Relaxed surfaces of MnCu7 (Fm-3m)

Miller indices refer to the conventional cell with roughly a = 7.3 Å. A slab's termination, or an adsorbate's site, needn't be the most stable one. Unless it was free, the lattice is the bulk crystal's, which may come from another functional.

A (221) slab (70 Cu and 10 Mn atoms), relaxed in r2SCAN with the first 32 atoms held:
80
Lattice="5.1125 0 0 0 15.4388 0 0 0 25.7371" pbc="T T F"
Cu 1.278 2.192 10.758
Cu 3.834 2.192 10.758
Cu 1.278 9.911 10.758
Cu 3.834 9.911 10.758
Cu 0 0.051 11.361
Cu 2.556 0.051 11.361
Cu 0 7.77 11.361
Mn 2.556 7.77 11.361
Cu 1.278 5.628 11.964
Cu 3.834 5.628 11.964
Cu 1.278 13.348 11.964
Cu 3.834 13.348 11.964
Mn 0 3.487 12.567
Cu 2.556 3.487 12.567
Cu 0 11.206 12.567
Cu 2.556 11.206 12.567
Cu 1.278 1.346 13.17
Cu 3.834 1.346 13.17
Cu 1.278 9.065 13.17
Cu 3.834 9.065 13.17
Cu 0 6.923 13.773
Cu 2.556 6.923 13.773
Cu 0 14.643 13.773
Mn 2.556 14.643 13.773
Cu 1.278 4.782 14.376
Cu 3.834 4.782 14.376
Cu 1.278 12.501 14.376
Cu 3.834 12.501 14.376
Cu 0 2.641 14.979
Cu 2.556 2.641 14.979
Mn 0 10.36 14.979
Cu 2.556 10.36 14.979
Cu 1.29 7.375 7.305
Cu 3.822 7.375 7.305
Cu 1.26 14.904 7.264
Cu 3.853 14.904 7.264
Mn 0 5.193 7.527
Cu 2.556 5.229 7.836
Cu 0 12.831 7.756
Cu 2.556 12.871 7.858
Cu 1.288 10.742 8.319
Cu 3.824 10.742 8.319
Cu 1.27 3.123 8.408
Cu 3.842 3.123 8.408
Mn 2.556 0.959 8.827
Cu 0 0.964 8.884
Cu 2.556 8.689 8.943
Cu 0 8.683 8.954
Cu 1.259 6.489 9.575
Cu 3.854 6.489 9.575
Cu 1.275 14.224 9.602
Cu 3.837 14.224 9.602
Cu 0 4.379 10.146
Mn 0 12.034 10.111
Cu 2.556 4.35 10.192
Cu 2.556 12.037 10.187
Cu 1.262 0.518 15.589
Cu 3.85 0.518 15.589
Cu 1.278 8.213 15.567
Cu 3.835 8.213 15.567
Cu 0 6.074 16.102
Cu 0 13.787 16.084
Mn 2.556 6.064 16.202
Cu 2.556 13.73 16.186
Cu 1.287 3.865 16.796
Cu 3.826 3.865 16.796
Cu 1.292 11.593 16.837
Cu 3.821 11.593 16.837
Cu 2.556 1.746 17.345
Cu 2.556 9.475 17.341
Cu 0 9.486 17.386
Mn 0 1.826 17.658
Cu 1.296 15.055 17.91
Cu 3.817 15.055 17.91
Cu 1.274 7.385 17.964
Cu 3.838 7.385 17.964
Cu 0 5.272 18.365
Cu 0 13.018 18.36
Cu 2.556 5.25 18.482
Mn 2.556 12.886 18.696

A (221) slab (70 Cu and 10 Mn atoms, net moment 0.4 μB), relaxed in r2SCAN with the first 28 atoms held:
80
Lattice="5.1125 0 0 0 15.4388 0 0 0 26.3401" pbc="T T F"
Cu 0 0.897 11.361
Mn 2.556 0.897 11.361
Cu 0 8.616 11.361
Cu 2.556 8.616 11.361
Cu 1.278 6.475 11.964
Cu 3.834 6.475 11.964
Cu 1.278 14.194 11.964
Cu 3.834 14.194 11.964
Cu 0 4.333 12.567
Cu 2.556 4.333 12.567
Mn 0 12.053 12.567
Cu 2.556 12.053 12.567
Cu 1.278 2.192 13.17
Cu 3.834 2.192 13.17
Cu 1.278 9.911 13.17
Cu 3.834 9.911 13.17
Cu 0 0.051 13.773
Cu 2.556 0.051 13.773
Cu 0 7.77 13.773
Mn 2.556 7.77 13.773
Cu 1.278 5.628 14.376
Cu 3.834 5.628 14.376
Cu 1.278 13.348 14.376
Cu 3.834 13.348 14.376
Mn 0 3.487 14.979
Cu 2.556 3.487 14.979
Cu 0 11.206 14.979
Cu 2.556 11.206 14.979
Cu 1.291 0.465 7.324
Cu 3.822 0.465 7.324
Mn 0 13.707 7.544
Cu 0 6.015 7.858
Cu 2.556 13.755 7.854
Cu 2.556 5.99 7.98
Cu 1.281 3.871 8.335
Cu 3.831 3.871 8.335
Cu 1.278 11.643 8.431
Cu 3.834 11.643 8.431
Mn 2.556 9.419 8.666
Cu 2.556 1.818 8.947
Cu 0 1.803 8.96
Cu 0 9.517 8.994
Cu 1.268 7.389 9.554
Cu 3.844 7.389 9.554
Cu 1.258 15.04 9.581
Cu 3.854 15.04 9.581
Mn 0 5.18 10.125
Cu 2.556 5.169 10.231
Cu 0 12.925 10.151
Cu 2.556 12.91 10.209
Cu 1.274 3.039 10.776
Cu 3.838 3.039 10.776
Cu 1.299 10.734 10.756
Cu 3.814 10.734 10.756
Cu 1.276 1.35 15.566
Cu 3.836 1.35 15.566
Cu 1.281 9.085 15.594
Cu 3.832 9.085 15.594
Cu 0 6.931 16.091
Cu 0 14.656 16.134
Cu 2.556 6.86 16.187
Mn 2.556 14.66 16.209
Cu 1.279 12.481 16.739
Cu 3.833 12.481 16.739
Cu 1.291 4.725 16.82
Cu 3.822 4.725 16.82
Cu 2.556 2.614 17.342
Cu 0 2.632 17.392
Mn 0 10.308 17.528
Cu 2.556 10.318 17.463
Cu 1.305 8.155 17.934
Cu 3.808 8.155 17.934
Cu 1.268 0.533 17.965
Cu 3.845 0.533 17.965
Cu 0 6.124 18.359
Cu 0 13.856 18.472
Cu 2.556 13.899 18.576
Mn 2.556 5.971 18.697
Cu 1.297 11.828 19.075
Cu 3.816 11.828 19.075
